Relaxed structures from a DFT study of interstitial H near the interface of amorphous Al2O3 on amorphous InGaZn4O7

They can include metastable forms and reference structures, such as a clean host or a free molecule. Learned potentials proposed many of the starting structures, and made any amorphous part.

A periodic cell (Al104Ga22HIn22O310Zn88, charge +1), relaxed in HSE06:
547
Lattice="11 11 0 -11 11 0 0 0 25.5228" pbc="T T T"
Zn 3.569 4.387 0.034
Al -7.38 12.344 0.025
Al 3.623 12.344 0.032
Zn 3.576 15.385 0.038
Zn 0.561 1.341 0.167
O -2.442 7.757 0.163
Zn 0.561 12.349 0.173
O -5.483 14.885 0.161
O 5.524 14.886 0.163
O -2.433 18.762 0.166
Al -0.31 4.586 0.324
Al -0.307 15.593 0.328
Zn 2.258 17.957 0.333
Zn 2.241 6.969 0.354
Zn -0.484 7.903 0.416
Zn -5.905 8.63 0.363
Zn 5.091 8.636 0.361
Zn -0.476 18.909 0.417
Ga -4.359 11.495 0.495
Ga 6.647 11.497 0.497
O -4.002 9.725 0.565
O 7.008 9.729 0.564
In -3.425 5.825 0.657
In -3.422 16.828 0.661
O -7.796 8.832 0.757
O 3.202 8.841 0.765
O 3 5.611 1.418
O -4.984 7.198 1.418
O 6.013 7.206 1.412
Zn -2.381 13.293 1.405
Zn 8.62 13.303 1.399
O 3.003 16.611 1.42
O -7.037 12.862 1.681
O 3.963 12.86 1.69
O -0.563 1.56 1.81
O -0.561 12.561 1.817
O -3.225 3.985 2.053
O -0.126 4.477 2.106
O 0.875 7.599 2.089
In -3.25 8.452 2.102
In 7.749 8.451 2.103
O -4.131 12.357 2.1
O 6.876 12.362 2.1
O -3.223 14.976 2.055
O -0.124 15.483 2.111
O 0.87 18.606 2.096
In -5.272 14.197 2.254
In 5.729 14.196 2.259
Zn 4.466 6.523 2.37
Zn 4.466 17.523 2.376
O -2.33 6.592 2.549
O -2.35 17.583 2.546
Zn 1.368 5.696 2.564
Zn -8.624 8.895 2.589
Zn 2.372 8.898 2.599
Zn 1.369 16.708 2.563
Zn -0.293 10.901 2.776
Zn 10.693 10.9 2.763
O -1.461 9.359 2.943
O -1.461 20.352 2.946
O -9.323 10.686 3.029
O 1.683 10.686 3.039
Ga -7.938 11.967 3.033
Ga 3.065 11.964 3.046
Zn 0.336 2.796 3.149
Zn 0.34 13.8 3.149
O -6.121 15.876 3.299
O 4.877 15.874 3.303
Zn -0.509 7.689 3.524
Zn -0.499 18.697 3.538
In -2.057 4.826 3.632
O -7.203 7.915 3.617
O 3.801 7.916 3.614
O -4.039 9.58 3.629
O 6.965 9.584 3.63
In -2.058 15.824 3.631
O 2.181 2.443 3.792
O -6.609 11.019 3.847
O 4.406 11.015 3.847
O 2.184 13.447 3.797
Zn -4.699 11.644 3.852
Zn 6.317 11.646 3.855
O 1.962 5.455 4.441
Zn -5.701 8.931 4.435
Zn 5.296 8.94 4.431
O -5.453 13.546 4.353
O 5.556 13.542 4.358
O 1.963 16.469 4.443
In 3.451 3.854 4.623
Ga -2.358 10.004 4.589
Ga 8.644 10.002 4.593
In 3.445 14.864 4.625
O -0.786 3.404 4.678
O -0.781 14.405 4.684
Zn -5.236 5.712 4.83
O -0.723 11.159 4.777
O 10.274 11.162 4.768
Zn -5.231 16.706 4.826
O 0.931 8.386 4.856
O 0.933 19.399 4.877
O -1.035 6.313 5.022
O -1.036 17.318 5.017
Zn 2.61 7.304 5.062
Zn 1.045 10.338 5.118
Zn -9.944 10.356 5.073
Zn 2.616 18.319 5.081
O -3.414 5.014 5.277
O -3.328 11.421 5.35
O -3.409 16.009 5.282
O 7.673 11.412 5.365
O 6.355 7.36 5.549
O -4.652 7.364 5.558
In 0.389 4.827 5.734
Zn -6.77 11.449 5.737
Zn 4.26 11.458 5.733
In 0.391 15.84 5.732
O -2.077 8.631 5.79
O -2.074 19.632 5.795
Ga -2.873 6.858 5.9
Zn -1.586 12.531 5.935
Zn 9.411 12.519 5.948
Ga -2.867 17.857 5.901
O -6.358 15.637 6.08
O 4.641 15.638 6.082
O -5.913 9.735 6.189
O 5.095 9.727 6.201
O -8.628 11.189 6.22
O 2.398 11.214 6.202
In -4.557 14.213 6.18
In 6.446 14.219 6.182
In -0.247 7.944 6.578
In -0.245 18.958 6.592
O 1.786 3.563 6.682
O 1.803 14.581 6.677
O 3.24 7.708 6.839
Zn -4.379 10.81 6.899
Zn 6.631 10.796 6.922
O 3.237 18.72 6.863
Zn 1.495 1.64 7.048
O -5.649 12.455 7.013
O 5.37 12.453 7.021
Zn 1.507 12.662 7.008
O -2.815 13.449 7.148
O 8.189 13.461 7.148
Zn -5.697 8.128 7.225
Zn 5.292 8.094 7.2
O 0.552 6.158 7.416
Zn 2.759 9.573 7.435
O 0.557 17.16 7.418
Zn -8.273 9.576 7.474
O -0.319 1.436 7.621
O 0.755 9.415 7.554
O -0.298 12.464 7.603
O 0.738 20.377 7.648
O -2.282 6.891 7.727
O -2.276 17.896 7.732
Zn 4.683 5.112 7.969
Zn 4.681 16.128 7.965
Zn 2.312 6.779 8.235
O -4.742 15.045 8.189
O 6.247 15.043 8.194
Zn 2.302 17.805 8.262
O -4.246 9.67 8.448
Ga 1.966 3.821 8.531
O -5.399 6.763 8.54
O 5.603 6.758 8.533
O 6.788 9.707 8.499
Zn -1.3 13.861 8.546
Ga 1.97 14.836 8.525
Zn -1.295 2.853 8.561
Zn 0.048 10.823 8.641
Zn -6.771 12.181 8.58
Zn 4.234 12.17 8.572
Zn 0.019 21.813 8.692
Zn -3.689 5.626 8.82
Zn -4.005 13.372 8.806
Zn 6.999 13.366 8.798
Zn -3.688 16.63 8.831
O -7.176 10.297 8.931
O 3.835 10.291 8.901
O -8.454 13.106 8.908
O 2.571 13.132 8.922
Zn -0.757 16.731 8.947
Zn -0.75 5.72 8.957
O 3.115 5.108 9.111
In -2.7 8.508 9.098
In 8.331 8.515 9.113
O 3.119 16.115 9.127
O 0.393 4.003 9.429
O -2.215 4.468 9.356
O 0.396 15.01 9.419
O -2.208 15.47 9.36
O -1.498 10.101 9.676
O 9.48 10.117 9.76
O 2.399 7.7 9.873
O -5.316 12.411 9.93
O 5.67 12.438 9.938
O 2.403 18.695 9.918
Zn -5.311 10.248 10.087
Zn 5.715 10.257 10.124
O -2.428 13.039 10.082
O 8.555 13.043 10.094
O -0.514 7.098 10.295
O -9.833 10.96 10.293
O 1.171 10.96 10.27
O -0.534 18.098 10.298
O -3.455 7.098 10.411
Zn -5.467 7.285 10.401
Zn 5.532 7.281 10.395
O -3.457 18.114 10.415
In -8.157 9.609 10.701
In 2.854 9.599 10.653
Ga -2.44 11.353 10.783
Ga 8.553 11.382 10.867
In -8.857 12.688 10.997
In 2.14 12.687 10.974
Ga -2.579 3.674 11.111
Ga 1.127 7.238 11.08
Ga -2.569 14.674 11.118
Ga 1.095 18.26 11.097
Zn 3.484 5.097 11.226
O -6.233 8.849 11.245
O 4.769 8.847 11.245
Zn 3.464 16.143 11.211
Zn 0.407 4.394 11.392
Zn -0.234 9.899 11.354
O -3.83 10.394 11.36
Ga -5.594 13.465 11.4
Ga 5.381 13.5 11.382
O -4.382 14.877 11.382
O 6.603 14.89 11.396
Zn 0.386 15.418 11.363
Zn -0.218 20.972 11.44
O 7.116 10.504 11.477
O -7.293 14.176 11.502
O 3.691 14.21 11.607
Zn -1.999 6.958 11.712
O 3.557 11.325 11.731
Zn -2.02 17.965 11.735
O -7.514 11.312 11.827
O -1.405 4.915 11.861
O 4.958 6.139 11.945
O -1.407 15.928 11.873
O -6.048 6.147 11.961
O 1.216 8.806 12.037
O 1.725 5.75 12.069
O -1.219 11.36 12.145
O 0.701 13.655 12.142
O 1.706 16.758 12.083
O 1.197 19.805 12.077
O 0.728 2.658 12.179
O 9.793 11.432 12.204
O -1.587 8.643 12.661
O -1.594 19.651 12.681
Zn -4.501 5.33 12.775
Zn -4.524 16.293 12.793
O -2.566 2.611 12.912
O -2.509 13.611 12.909
Zn 4.747 7.843 12.979
Zn -6.244 7.879 12.979
Zn -3.235 9.621 13.016
Zn 7.757 9.597 13.056
O -5.366 12.633 13.138
Ga -0.816 12.881 13.077
Ga -0.817 1.983 13.153
O 5.488 12.737 13.234
Al 4.153 11.476 13.344
Al -6.878 11.538 13.424
O -2.986 6.253 13.618
O -2.998 17.242 13.628
Zn 0.045 8.583 13.684
Zn 0.02 19.577 13.734
Zn -1.314 5.302 13.801
Zn -1.33 16.299 13.818
O 3.019 7.542 13.885
O 3.045 18.534 13.904
Al 2.028 6.071 14.043
Zn 4.338 14.356 13.982
Al 2.036 17.085 14.049
O 6.345 8.338 14.117
O -4.627 8.371 14.092
H 2.06 11.854 14.137
O 2.863 12.401 14.113
Ga -3.875 13.409 14.123
Zn 1.42 13.942 14.1
Zn -6.679 14.252 14.094
Zn 1.576 2.691 14.159
O 2.738 4.43 14.248
O 0.246 6.678 14.237
Ga 7.116 13.436 14.158
O 2.732 15.417 14.221
O -6.761 9.995 14.35
O 4.237 9.991 14.326
O -7.806 12.663 14.297
O 0.265 17.669 14.285
O -0.479 3.743 14.416
O 0.238 12.23 14.391
O -0.439 14.773 14.45
O -4.801 15.06 14.351
O 6.221 15.098 14.382
O 0.195 1.263 14.451
O -3.782 10.683 14.602
O 7.193 10.673 14.629
O 1.257 9.676 14.824
Al -3.384 7.376 14.947
O 1.252 20.64 14.864
Al -8.129 8.931 14.959
Al 2.86 8.922 14.952
Al -3.434 18.321 14.989
Al -5.191 9.79 15.256
Al 5.792 9.759 15.273
Al -10.627 11.012 15.583
Al 0.322 11 15.581
O -1.905 7.825 15.832
O -3.199 12.905 15.785
O 7.795 12.896 15.797
O -1.972 18.841 15.851
O 4.352 5.691 16.021
O 1.843 6.027 15.995
O -1.315 10.425 15.964
O 9.715 10.427 15.973
Al -2.898 11.197 16.006
Al 8.125 11.182 16.006
O 4.34 13.988 15.956
Al 6.031 15.906 16.021
O 4.389 16.548 16.036
O 1.898 16.983 16.02
Al -0.221 3.791 16.128
Al 0.21 6.737 16.06
Al -5.096 15.776 16.069
Al 0.26 17.686 16.104
Al 2.973 4.438 16.156
O -4.21 6.491 16.19
O -6.407 14.25 16.17
Al -0.248 14.791 16.173
Al 3.004 15.315 16.167
O -4.187 17.375 16.241
O 1.501 3.263 16.271
O 1.472 14.236 16.272
O -0.843 5.442 16.626
O -7.797 8.394 16.59
O 3.189 8.438 16.595
O 5.297 11.127 16.57
O -5.657 11.181 16.564
O -0.868 16.438 16.642
O 6.374 8.895 16.71
O -4.575 8.954 16.703
O -3.557 4.224 16.958
Al -1.265 8.97 16.98
O -3.593 15.165 16.994
Al -1.258 19.957 16.97
O 0.35 8.225 17.062
O 0.883 11.535 17.069
O -10.109 11.559 17.09
Al 4.783 12.742 17.092
Al -6.159 12.794 17.123
O 0.35 19.185 17.074
O -1.164 2.924 17.264
O -1.162 13.869 17.276
Al 3.506 6.484 17.416
Al 3.496 17.424 17.387
Al 1.623 2.011 17.548
Al 7.951 13.572 17.519
Al -2.363 5.362 17.6
Al 1.597 12.987 17.561
Al -3.045 13.539 17.551
Al -2.45 16.378 17.565
O 7.718 11.01 17.739
Al -4.574 7.487 17.786
Al 6.414 7.454 17.801
Al 1.936 8.665 17.841
O -3.259 11.055 17.753
Al 1.951 19.631 17.839
O 3.063 4.728 17.94
O -7.712 12.534 17.948
O 3.099 15.655 17.945
Al 6.073 10.237 17.989
Al -4.907 10.271 17.991
O 3.258 12.516 17.976
O 6.112 13.413 18.128
O -4.837 13.351 18.216
O -5.977 6.562 18.403
O 5.018 6.554 18.442
O -3.212 6.599 18.541
O 2.417 7.201 18.627
O -3.226 17.606 18.582
O 2.418 18.153 18.61
O -1.524 9.441 18.672
O -1.516 20.431 18.665
O -8.763 10.024 18.832
O 1.088 2.949 18.936
O 2.22 10.039 18.858
O 1.073 13.939 18.942
Al -0.807 3.068 19.119
O -1.825 4.582 19.146
O -5.024 8.826 19.065
O 5.959 8.818 19.081
O -2.225 12.917 19.128
O 8.762 12.908 19.076
Al -0.817 14.081 19.135
O -1.835 15.586 19.116
Al 8.933 11.141 19.232
O -5.903 11.141 19.334
Al -2.058 11.156 19.258
O 5.103 11.157 19.327
Al -7.663 11.336 19.251
Al 3.336 11.335 19.282
Al 2.51 4.192 19.5
Al 2.505 15.166 19.509
Al -5.261 14.104 19.732
Al 5.715 14.101 19.693
O -4.562 4.694 20.032
O 1.132 5.298 20.075
Al -5.82 5.938 20.051
Al 5.187 5.932 20.084
Al -1.003 8.518 20.07
O -7.056 14.112 20.111
O 3.933 14.089 20.121
O -4.551 15.697 20.064
O 1.133 16.287 20.067
O 0.736 19.41 20.128
Al -0.993 19.507 20.06
Al -2.846 5.639 20.166
O 0.722 8.413 20.151
O 10.67 11.258 20.248
Al -2.826 16.634 20.165
Al 2.023 6.961 20.336
O -0.327 11.258 20.268
Al 2.028 17.947 20.325
Al -9.822 10.146 20.407
Al 1.178 10.145 20.437
O -1.701 7.019 20.463
O -1.665 18 20.469
O 3.566 5.58 20.638
Al -5.954 8.642 20.562
Al 5.038 8.638 20.578
O -3.245 10.802 20.564
O 7.761 10.802 20.554
O 3.57 16.568 20.625
O -8.558 11.42 20.778
O 2.444 11.418 20.806
O -0.471 3.019 20.948
Al -4.891 11.349 20.881
Al 6.117 11.347 20.873
O -7.682 8.323 20.96
O 3.31 8.333 20.979
O -0.474 14.034 20.965
O 5.924 13.078 21.121
O -5.14 7.151 21.168
O 5.854 7.156 21.193
O -5.094 13.074 21.154
Al 0.564 4.358 21.421
Al 0.561 15.373 21.43
O -1.473 20.19 21.642
Al -0.249 1.417 21.668
O -1.474 9.196 21.653
O -5.703 9.98 21.657
O 5.294 9.988 21.655
Al -0.251 12.429 21.68
Al -6.74 13.633 21.849
Al 4.291 13.622 21.849
O 2.182 3.763 22.038
O -2.636 5.556 22.025
O 2.175 14.775 22.042
O -2.633 16.557 22.028
O 1.835 6.641 22.138
O 1.836 17.636 22.128
Al -1.976 7.303 22.191
Al -2.592 10.488 22.232
Al 8.413 10.486 22.221
Al -1.97 18.302 22.19
O -10.056 10.081 22.344
O 0.945 10.081 22.367
Al 3.281 5.336 22.507
O -1.763 12.127 22.53
O 9.24 12.125 22.52
Al 3.284 16.329 22.499
Al -8.651 11.318 22.568
Al 2.353 11.323 22.591
Al -8.019 8.062 22.73
Al 2.978 8.065 22.747
O -7.042 12.145 22.761
O 3.974 12.145 22.767
O -6.289 15.082 22.82
O 4.718 15.076 22.817
O 1.072 1.615 22.929
O 1.074 12.621 22.939
O -0.221 4.821 22.953
O -3.373 7.941 22.999
O 7.634 7.938 23.005
O -4.166 11.327 22.981
O 6.837 11.33 22.971
O -0.221 15.833 22.963
O -6.784 6.822 23.141
Al -5.024 7.213 23.07
Al 5.978 7.216 23.083
O 4.213 6.825 23.162
Al -2.047 4.589 23.337
O -0.566 7.494 23.269
Al -2.048 15.594 23.344
O -0.561 18.499 23.269
Al -0.387 9.31 23.37
Al -5.936 10.558 23.379
Al 5.069 10.562 23.38
O -3.442 14.385 23.401
O 7.558 14.381 23.394
Al -0.382 20.312 23.361
O -7.746 9.844 23.469
O 3.258 9.847 23.482
Al -3.104 12.664 23.542
Al 7.903 12.66 23.538
Al 0.817 6.357 23.646
Al 0.819 17.361 23.644
Al 1.648 3.267 23.762
Al 1.654 14.272 23.766
O -2.041 9.945 23.896
O 8.965 9.949 23.887
Al -4.957 15.22 24.001
Al 6.046 15.218 24
O 2.276 5.089 24.081
O -5.249 8.863 24.08
O 5.756 8.87 24.081
O 2.287 16.096 24.085
O -4.463 5.88 24.207
O 1.936 7.87 24.213
O -4.46 16.88 24.214
O 1.942 18.869 24.201
Al -3.306 8.886 24.547
Al 7.704 8.89 24.548
O -7.987 13.733 24.755
O 3.019 13.733 24.758
Al -8.877 9.568 24.988
Al 2.118 9.57 24.996
O 0.389 3.166 25.08
O -1.924 4.743 25.118
O 0.297 9.537 25.08
O -5.953 11.407 25.071
O 5.051 11.409 25.076
O 0.397 14.174 25.087
O -1.921 15.748 25.123
O 0.303 20.539 25.069
O -2.99 12.47 25.264
O 8.013 12.472 25.26
O 0.345 6.154 25.413
O 0.354 17.159 25.415
O -8.821 11.315 25.497
O 2.176 11.32 25.493
